Relaxed structures: amorphous Si82Y12Al6 oxide

A learned potential made each cell by melting and quenching, and DFT then relaxed it at 0 K.

A cell of the glass, with its volume free (Al2O65Si28Y4), relaxed in r2SCAN+rVV10:
99
Lattice="11.5245 0 0 0 11.5245 0 0 0 11.5245" pbc="T T T"
Si 9.895 0.328 0.126
Si 7.011 5.69 0.126
O 6.811 9.261 0.085
Si 5.911 2.887 0.216
O 11.053 6.486 0.174
O 5.767 4.544 0.31
O 2.472 8.271 0.26
Si 5.602 10.047 0.714
O 9.841 10.46 0.877
O 10.74 4.14 0.974
O 1.728 5.162 1.026
O 9.725 1.643 1.081
O 0.765 2.083 1.257
Si 0.21 5.497 1.29
O 4.532 9.169 1.6
O 5.776 2.312 1.689
Si 10.802 2.671 1.696
Y 3.771 5.215 1.747
O 7.046 6.249 1.677
Si 2.993 8.723 1.723
O 6.259 11.096 1.768
O 8.794 8.176 1.997
Si 9.508 9.603 2.243
O 1.997 9.755 2.433
O 3.515 3.257 2.526
O 2.956 7.325 2.56
O 11.413 5.915 2.798
Si 7.874 7.089 2.786
O 10.938 9.309 2.914
Si 4.807 2.345 3.001
O 8.491 10.462 3.131
Si 6.966 11.03 3.225
O 10.794 2.782 3.265
O 4.104 0.975 3.422
Y 2.064 1.607 3.414
Si 0.764 10.008 3.509
O 0.627 0.051 3.612
O 8.907 6.134 3.589
O 7.201 0.967 3.803
O 4.217 5.603 3.789
O 6.866 7.702 3.884
Si 10.426 5.994 4.09
Si 3.46 6.948 4.124
O 5.737 3.035 4.166
O 6.107 10.141 4.256
O 8.414 3.142 4.488
O 4.352 8.191 4.62
Si 7.054 2.274 4.718
Si 10.009 3.144 4.674
Si 5.899 8.64 4.798
O 1.101 9.213 4.899
O 10.509 4.649 4.988
O 2.12 6.807 5.027
O 10.96 7.198 4.998
O 1.681 2.149 5.397
Si 0.878 7.736 5.509
O 10.535 2.078 5.722
Si 0.5 1.601 6.295
O 6.918 1.891 6.271
O 6.186 8.543 6.386
O 0.308 0.1 6.835
O 0.804 7.605 7.127
O 6.357 10.994 7.185
O 8.819 0.361 7.434
Si 7.28 0.766 7.377
Si 6.199 9.473 7.726
O 0.42 2.373 7.783
O 1.042 5.081 8.235
Y 10.574 0.621 8.444
Si 0.842 6.646 8.417
O 4.767 9.495 8.549
Al 1.417 3.465 8.666
O 7.308 8.963 8.743
O 6.935 1.464 8.833
O 3.039 2.996 8.894
O 3.965 0.491 8.968
O 10.884 6.681 9.216
O 9.342 2.646 9.406
O 1.937 7.294 9.433
Si 4.028 10.507 9.561
O 2.502 9.933 9.749
Si 3.603 1.823 9.805
Si 8.059 1.793 9.923
Y 10.123 4.512 10.213
O 0.575 3.139 10.29
Al 7.43 8.287 10.331
O 8.813 0.385 10.441
Si 1.814 8.619 10.363
O 0.193 8.845 10.543
O 6.548 6.788 10.602
Si 10.63 7.63 10.576
O 9.142 8.067 10.635
O 11.344 0.617 10.837
O 4.771 2.375 10.752
O 2.42 1.313 10.863
O 4.707 10.692 11.032
Si 0.951 1.814 11.162
O 7.355 2.466 11.192
O 8.381 5.008 11.173

A cell of the glass, with its volume free (Al2O65Si28Y4), relaxed in r2SCAN+rVV10:
99
Lattice="11.51 0 0 0 11.51 0 0 0 11.51" pbc="T T T"
O 11.09 6.719 0.223
Si 6.969 9.476 0.349
O 0.058 10.851 0.274
Si 11.018 0.86 0.363
O 8.094 10.635 0.546
O 3.139 1.101 0.923
O 7.647 1.619 1.124
O 2.155 9.361 1.125
O 6.212 9.098 1.688
O 10.773 1.265 1.897
Si 11.038 6.647 1.856
O 5.349 2.06 2.092
Si 3.84 1.613 2.264
O 10.517 8.061 2.392
Si 6.82 1.496 2.522
O 10.136 5.393 2.461
O 1.046 6.342 2.522
O 3.111 2.948 2.859
O 1.143 11.304 3.02
O 6.588 11.496 3.023
Y 2.427 9.7 3.136
Al 6.418 9.822 3.222
Si 11.323 0.614 3.29
O 3.741 0.36 3.397
O 7.531 2.324 3.673
O 10.042 11.243 3.886
Si 9.877 5.231 4.088
Si 1.108 5.94 4.103
Y 10.109 9.089 4.137
O 5.077 9.108 4.159
O 7.828 9.432 4.322
O 11.402 1.789 4.376
Si 2.807 3.372 4.371
O 1.449 4.326 4.373
O 8.507 6.047 4.432
O 11.116 6.196 4.681
O 0.716 9.257 4.723
O 9.898 3.824 4.841
O 2.203 6.878 4.848
Y 9.126 1.702 4.876
Si 3.457 0.528 5.019
O 2.577 1.896 5.119
O 3.835 4.218 5.28
O 6.244 6.869 5.276
Si 5.448 8.256 5.499
O 2.697 10.667 5.474
Si 7.455 5.868 5.647
O 4.836 0.564 5.833
O 6.823 4.39 5.86
Si 7.733 9.841 5.905
Si 1.374 9.843 6.077
O 7.464 11.458 6.103
Y 0.334 3.001 6.213
O 4.101 7.991 6.29
Si 2.681 7.269 6.383
O 6.407 9.141 6.477
O 9.187 9.4 6.517
Si 6.105 0.578 6.835
O 10.219 1.4 6.825
Si 3.412 4.376 6.91
O 1.744 8.498 6.945
O 0.523 10.925 6.877
O 8.272 6.177 7.04
O 6.518 2.103 7.059
O 11.439 4.866 7.117
O 2.263 3.349 7.222
Si 6.33 3.689 7.245
O 2.88 5.909 7.205
O 4.838 4.134 7.658
Si 11.057 0.402 7.774
O 5.781 11.283 8.188
Al 9.438 9.471 8.303
O 7.36 4.109 8.415
O 0.528 1.456 8.537
Si 8.321 5.395 8.49
Si 11.356 5.05 8.68
O 10.247 10.901 8.707
O 7.867 9.087 8.897
O 9.763 5.003 9.064
O 0.425 6.474 9.235
O 0.617 3.906 9.539
O 7.706 6.444 9.551
O 9.93 8.082 9.634
Si 1.076 2.393 9.762
Si 5.94 11.357 9.807
Si 8.229 7.901 9.916
O 2.659 2.108 9.952
O 7.278 0.696 10.114
Si 11.381 7.496 10.337
O 4.706 0.686 10.377
O 0.834 8.769 10.435
O 2.337 10.995 10.521
O 5.971 9.961 10.648
Si 3.186 0.84 10.821
O 9.65 1.015 11.043
O 0.51 1.904 11.19
O 7.817 8.157 11.426
Si 1.375 9.985 11.386
Si 8.159 0.646 11.475

A cell of the glass, with its volume free (Al2O65Si28Y4), relaxed in r2SCAN+rVV10:
99
Lattice="11.0773 0 0 0 11.0773 0 0 0 11.0773" pbc="T T T"
O 8.771 7.748 0.198
Si 0.319 4.778 0.412
Si 5.078 6.91 0.446
O 1.95 7.955 0.596
Si 7.896 1.266 1.197
Si 3.344 1.699 1.318
O 10.337 3.957 1.303
O 1.403 5.44 1.395
O 3.87 6.413 1.43
O 6.318 7.474 1.37
O 9.118 0.239 1.535
O 4.15 3.114 1.514
Si 7.934 7.175 1.468
O 8.035 2.827 1.573
O 8.283 5.583 1.6
Si 2.267 6.769 1.712
O 1.845 1.517 1.807
O 6.631 0.684 2.036
Si 8.909 4.115 2.075
O 4.061 0.663 2.469
O 8.432 8.155 2.666
Si 4.619 3.717 2.933
O 5.586 4.964 2.985
Si 9.729 10.976 2.991
O 1.8 7.251 3.135
O 11.042 10.022 3.101
Si 5.529 0.951 3.157
Y 1.822 0.098 3.438
O 10.067 1.423 3.516
O 5.543 2.53 3.644
O 3.216 3.846 3.739
O 8.933 3.97 3.671
O 8.602 10.361 4.006
Al 5.807 6.255 4.132
Si 8.156 8.813 4.115
O 7.594 6.198 4.232
O 4.462 7.331 4.178
O 2.566 9.425 4.354
O 5.655 0.051 4.463
Y 0.532 8.057 4.568
O 0.695 3.139 4.684
O 6.668 8.62 4.687
O 10.554 6.092 4.77
Si 10.704 1.911 4.9
Si 2.263 3.564 4.977
Si 3.515 8.295 5.036
Y 7.404 3.742 5.145
Si 8.974 6.338 5.079
O 9.146 8.035 5.18
O 0.477 0.588 5.327
O 2.001 4.995 5.668
O 5.658 5.264 5.658
O 7.148 1.753 5.787
O 2.856 2.312 5.803
O 2.393 7.419 5.871
Si 6.167 0.532 5.966
O 9.724 2.461 6.081
O 4.469 9.062 6.112
Si 6.059 8.857 6.201
O 8.737 5.302 6.324
Y 10.848 4.676 6.698
O 6.744 10.241 6.693
O 4.832 0.928 6.76
Si 2.404 6.03 6.917
Al 0.644 10.897 6.946
Si 3.291 1.24 6.989
O 6.312 7.483 7.04
O 0.329 9.159 6.957
O 2.35 11.046 7.007
Si 5.518 6.041 7.081
O 3.951 6.258 7.41
O 0.848 6.624 7.48
Si 9.726 2.055 7.784
O 10.586 0.715 7.888
O 2.074 4.639 7.963
O 6.217 5.071 8.153
Si 0.548 8.099 8.169
O 8.189 1.888 8.278
O 10.361 3.413 8.312
O 3.143 1.947 8.417
O 10.264 7.912 9.035
O 1.869 8.486 9.069
O 5.669 2.053 9.206
O 8.271 6.139 9.355
Si 7.239 2.221 9.54
Si 4.132 2.277 9.632
Si 2.402 4.586 9.551
Si 6.959 5.217 9.585
O 3.795 3.837 9.918
O 2.575 6.139 9.938
O 7.451 3.751 10.033
Si 9.49 6.927 10.078
Si 2.694 7.714 10.25
O 1.199 3.918 10.421
O 4.309 7.97 10.493
O 5.868 5.811 10.623
O 10.606 5.916 10.639
O 7.622 1.171 10.699
O 3.731 1.307 10.879

A cell of the glass, with its volume free (Al2O65Si28Y4), relaxed in r2SCAN+rVV10:
99
Lattice="11.2933 0 0 0 11.2933 0 0 0 11.2933" pbc="T T T"
O 6.366 10.58 0.281
O 8.891 11.199 0.253
O 1.878 0.657 0.428
O 10.166 6.6 0.505
Si 7.83 9.963 0.646
O 11.276 10.114 0.56
Si 1.557 10.4 0.615
O 7.21 1.78 0.661
O 0.716 3.32 0.702
Si 5.925 0.776 0.812
Si 3.857 6.005 0.98
O 5.422 6.435 1
O 2.89 7.289 1.055
Si 10.547 2.905 1.238
O 9.526 4.166 1.413
Si 9.485 5.729 1.689
O 7.972 6.279 1.746
O 2.279 9.772 1.945
O 3.618 4.955 2.216
Si 6.465 6.222 2.233
O 5.435 0.744 2.332
Si 2.266 8.182 2.252
O 7.735 9.816 2.257
O 0.735 7.746 2.438
O 10.535 1.994 2.553
O 6.148 4.744 2.857
O 10.268 5.964 3.098
O 9.611 8.397 3.25
O 6.147 7.353 3.338
Si 4.652 4.426 3.376
O 4.335 2.818 3.517
Si 10.862 7.419 3.484
O 3.14 7.768 3.536
Si 8.509 9.49 3.624
Si 5.193 1.431 3.767
O 9.256 10.658 4.432
O 1.669 1.109 4.492
Y 10.688 1.086 4.459
O 6.615 1.692 4.487
O 4.259 0.499 4.669
O 4.293 5.008 4.824
O 7.51 8.913 4.833
O 2.449 9.864 4.842
Y 2.096 3.411 4.933
Si 6.19 7.894 4.875
O 0.096 7.64 4.998
Si 3.27 8.477 4.983
Si 2.757 0.121 5.145
O 1.391 5.367 5.055
O 4.846 8.762 5.212
O 8.924 2.503 5.57
Si 7.272 2.578 5.698
O 0.072 2.885 5.721
O 6.758 4.059 5.651
Si 1.147 6.695 5.872
O 6.297 6.75 5.957
Al 5.549 5.195 6.117
O 2.53 7.555 6.095
Si 10.059 3.17 6.612
Y 9.188 9.556 6.555
O 10.726 11.255 6.617
O 3.086 2.984 6.695
O 2.773 0.198 6.765
O 9.724 4.699 6.982
O 9.278 7.47 7.029
O 6.945 1.941 7.139
O 0.399 6.452 7.304
Si 10.073 6.202 7.566
O 7.824 10.751 7.567
O 4.82 4.787 7.65
O 10.096 2.177 7.94
Si 3.646 3.762 7.957
Si 10.706 0.653 8.077
Si 7.177 0.754 8.2
Si 2.153 11.161 8.177
O 1.592 9.636 8.251
O 0.978 0.967 8.606
O 2.375 4.526 8.718
O 5.682 0.45 8.751
O 10.189 10.84 9.145
O 3.973 2.64 9.158
O 9.882 6.071 9.189
O 2.498 7.285 9.215
O 3.217 0.201 9.335
Si 4.506 1.14 9.538
O 7.98 1.361 9.484
Si 1.611 8.611 9.519
Si 2.335 5.765 9.767
O 0.022 8.188 9.919
O 0.874 5.726 10.438
Si 10.828 6.625 10.355
Y 1.759 2.31 10.533
Al 10.072 9.907 10.641
O 2.215 9.454 10.728
O 3.459 5.311 10.859
Si 8.483 1.405 11.001
O 8.625 8.899 11.041
O 4.741 1.293 11.134
O 9.853 2.209 11.179

A cell of the glass, with its volume free (Al2O65Si28Y4), relaxed in r2SCAN+rVV10:
99
Lattice="11.0923 0 0 0 11.0923 0 0 0 11.0923" pbc="T T T"
O 1.061 8.228 0.095
O 7.908 0.915 0.233
O 8.269 5.382 0.321
Si 2.322 7.234 0.299
Y 6.103 6.161 0.456
O 1.916 5.713 0.576
O 7.023 8.306 0.623
Al 3.1 4.444 0.937
Si 10.803 8.593 0.898
Si 0.326 0.59 1.274
O 10.204 1.655 1.406
O 4.499 5.33 1.358
O 10.835 10.155 1.368
Si 4.238 10.892 1.359
Si 8.593 1.646 1.507
O 5.821 10.48 1.464
O 7.993 3.12 1.558
O 3.092 7.821 1.638
O 3.968 1.361 1.677
Si 8.477 4.654 1.743
Si 6.74 9.239 1.916
O 2.304 3.383 2.184
O 10.711 7.629 2.209
O 1.411 0.882 2.46
O 9.842 4.788 2.516
O 7.144 5.328 2.537
Si 2.713 1.838 2.593
O 8.152 9.588 2.603
O 3.599 10.126 2.667
O 5.938 8.186 2.854
O 8.307 1.006 2.977
Si 2.953 8.703 2.981
O 5.087 3.685 3.447
Y 0.598 4.26 3.364
Si 0.341 7.627 3.645
O 1.461 8.827 3.59
Si 6.218 4.787 3.756
Si 8.44 10.719 3.765
O 3.268 1.871 4.119
O 1.158 6.293 4.071
Si 5.387 7.681 4.27
O 3.77 7.986 4.255
O 5.471 6.089 4.426
O 0.237 2.626 4.593
Si 4.07 3.181 4.642
O 9.794 10.403 4.624
O 10.351 7.875 4.806
O 7.196 10.583 4.796
O 7.176 4.153 4.901
O 3.041 4.36 4.996
O 6.066 8.354 5.551
Si 9.997 9.165 5.705
O 5.096 2.753 5.841
Y 2.718 6.287 5.771
Si 7.088 9.528 6.021
Si 0.346 2.639 6.179
Si 6.557 3.386 6.204
O 8.544 8.919 6.377
O 1.923 2.24 6.615
O 2.015 10.821 6.641
O 7.615 2.275 6.667
O 0.084 4.169 6.671
O 10.285 1.73 6.922
O 0.041 9.24 6.852
Si 2.741 1.021 7.277
O 6.233 4.585 7.283
O 6.519 10.275 7.285
O 4.293 0.521 7.393
O 2.587 8.32 7.391
O 1.73 5.934 7.508
Si 1.483 9.566 7.514
Si 8.892 2.115 7.709
O 4.437 6.545 7.835
Si 0.56 4.981 8.033
Si 5.301 10.654 8.243
O 3.836 3.941 8.279
Si 5.051 5.034 8.336
Si 3.712 7.877 8.547
O 8.946 3.415 8.589
O 8.529 0.879 8.679
O 10.486 5.797 8.738
O 4.63 9.221 8.676
O 2.622 1.518 8.91
O 1.246 3.82 8.994
O 1.556 10.021 9.033
Y 8.506 5.339 9.219
Si 2.712 3.229 9.257
O 5.991 0.386 9.475
O 7.538 7.29 9.467
O 5.824 5.142 9.712
Si 7.598 0.319 9.849
O 7.989 9.869 9.857
Al 2.236 0.104 10.1
O 3.286 7.425 10.053
Si 8.095 8.405 10.424
O 3.216 3.297 10.742
O 1.021 0.876 10.978
O 9.564 8.226 11.049
O 3.542 10.546 11.052

A cell of the glass, with its volume free (Al2O65Si28Y4), relaxed in r2SCAN+rVV10:
99
Lattice="10.9911 0 0 0 10.9911 0 0 0 10.9911" pbc="T T T"
O 3.673 9.084 0.035
Si 2.205 1.722 0.105
O 3.603 2.414 0.512
Si 10.498 3.194 0.569
O 1.718 6.055 0.553
O 2.289 0.242 0.674
O 0.973 2.514 0.701
O 1.103 8.947 0.949
O 5.69 10.302 0.885
Si 6.561 0.706 1.009
Si 10.546 9.484 1
Si 2.52 9.702 0.999
O 10.641 4.662 1.192
O 5.353 4.086 1.342
O 10.588 0.05 1.443
O 7.986 0.212 1.492
O 9.455 2.377 1.505
O 7.249 7.689 1.719
Si 4.563 2.742 1.805
Si 0.958 5.411 1.833
O 5.754 1.635 2.033
Si 9.343 0.87 2.088
O 9.703 8.741 2.133
O 3.217 9.688 2.489
O 1.912 4.479 2.712
Y 5.545 8.555 2.672
O 0.328 6.531 2.84
Si 8.343 8.144 2.765
O 3.853 2.694 3.249
O 4.609 6.854 3.441
O 9.214 0.662 3.656
O 7.468 9.092 3.794
O 8.923 7.063 3.859
Al 2.718 3.827 4.087
Si 10.352 6.346 4.134
Si 2.987 9.902 4.094
O 1.746 8.994 4.523
O 10.16 4.866 4.644
O 4.455 9.364 4.614
O 2.73 0.399 4.683
O 4.161 4.594 4.81
Si 4.152 6.218 4.827
Si 9.004 1.357 5.126
O 5.634 0.581 5.202
O 7.752 2.356 5.156
Y 5.657 2.679 5.248
O 2.584 6.585 5.178
O 10.409 2.065 5.382
O 10.975 7.283 5.351
O 1.63 3.699 5.505
Si 1.53 7.742 5.526
Al 10.853 3.674 5.648
Y 8.271 8.612 5.862
Si 5.269 10.176 5.871
O 5.061 6.65 6.094
O 8.938 0.028 6.178
Si 3.099 0.752 6.251
O 7.724 6.602 6.366
O 3.708 2.225 6.499
O 6.383 9.283 6.527
O 3.964 10.506 6.845
Si 6.334 6.103 6.922
O 6.115 4.4 6.988
O 1.742 8.253 7.025
O 1.694 0.794 7.116
O 10.724 3.799 7.492
Y 2.063 3.301 7.679
Si 9.148 0.138 7.855
O 9.033 1.823 7.897
O 9.314 9.305 7.87
O 6.229 2.027 8.061
Si 6.557 3.617 8.378
Si 9.524 3.22 8.481
O 6.15 6.496 8.476
Si 1.237 0.249 8.586
O 10.647 0.233 8.629
O 8.107 4.044 8.603
Si 1.537 8.228 8.616
O 7.745 10.901 8.73
O 0.048 7.694 8.969
Si 6.462 0.782 9.1
O 1.792 9.798 9.06
Si 9.623 8.441 9.225
O 2.336 4.617 9.283
O 2.567 7.25 9.334
O 5.177 10.759 9.342
O 1.938 1.508 9.462
O 8.447 7.383 9.509
O 5.598 3.924 9.636
Si 6.899 7.047 9.796
O 10.12 3.175 9.992
Si 2.651 5.884 10.224
O 6.056 8.372 10.183
Si 5.117 9.605 10.483
O 6.67 1.451 10.573
O 9.832 9.344 10.555
O 4.169 5.834 10.783
Si 5.468 4.905 10.936
O 6.768 5.861 10.891
